Relaxed structures: InSe on In2Se3-down

In the stack, the two sheets are strained by up to about 3% to share a cell.

The stack (In28Se35), relaxed in r2SCAN+rVV10:
63
Lattice="10.6418 0 0 -5.3209 9.2161 0 0 0 29.5966" pbc="T T F"
Se 0 0 6.994
Se 6.842 1.316 6.995
Se 3.041 2.633 6.994
Se -0.76 3.95 6.994
Se 6.081 5.267 6.994
Se 2.281 6.583 6.994
Se -1.52 7.899 6.994
In 2.281 0.439 8.314
In 9.122 1.756 8.314
In 5.321 3.072 8.314
In 1.52 4.389 8.314
In -2.28 5.705 8.314
In 4.56 7.022 8.314
In 0.76 8.338 8.314
Se 4.561 0.876 9.993
Se 0.759 2.194 9.995
Se 7.602 3.513 9.993
Se 3.799 4.827 9.994
Se 0.001 6.144 9.995
Se -3.8 7.461 9.996
Se 3.042 8.776 9.995
In 4.558 0.875 12.503
In 0.758 2.192 12.506
In 7.604 3.513 12.502
In 3.8 4.829 12.504
In 0.001 6.144 12.506
In -3.801 7.463 12.507
In 3.045 8.774 12.505
Se 6.847 1.32 13.734
Se 3.039 2.626 13.745
Se 6.073 5.267 13.746
Se 0.002 0.002 13.76
Se -0.761 3.955 13.755
Se 2.281 6.582 13.758
Se -1.516 7.896 13.755
Se 6.386 1.045 17.277
Se -0.449 2.359 17.255
Se 3.354 3.689 17.264
Se 7.158 4.995 17.264
Se 0.308 6.314 17.251
Se 4.112 7.63 17.252
Se -2.735 8.951 17.255
In 0.31 0.17 18.534
In 4.107 1.487 18.538
In 7.915 2.804 18.538
In 1.069 4.121 18.533
In 4.872 5.439 18.536
In -1.968 6.755 18.534
In 1.831 8.065 18.535
In 0.308 0.169 21.325
In 4.107 1.487 21.326
In 7.91 2.803 21.326
In 1.068 4.12 21.325
In 4.87 5.437 21.325
In -1.972 6.754 21.325
In 1.829 8.069 21.325
Se 6.391 1.047 22.591
Se -0.45 2.364 22.593
Se 3.35 3.682 22.592
Se 7.152 4.997 22.592
Se 0.31 6.314 22.592
Se 4.11 7.631 22.593
Se -2.731 8.947 22.593
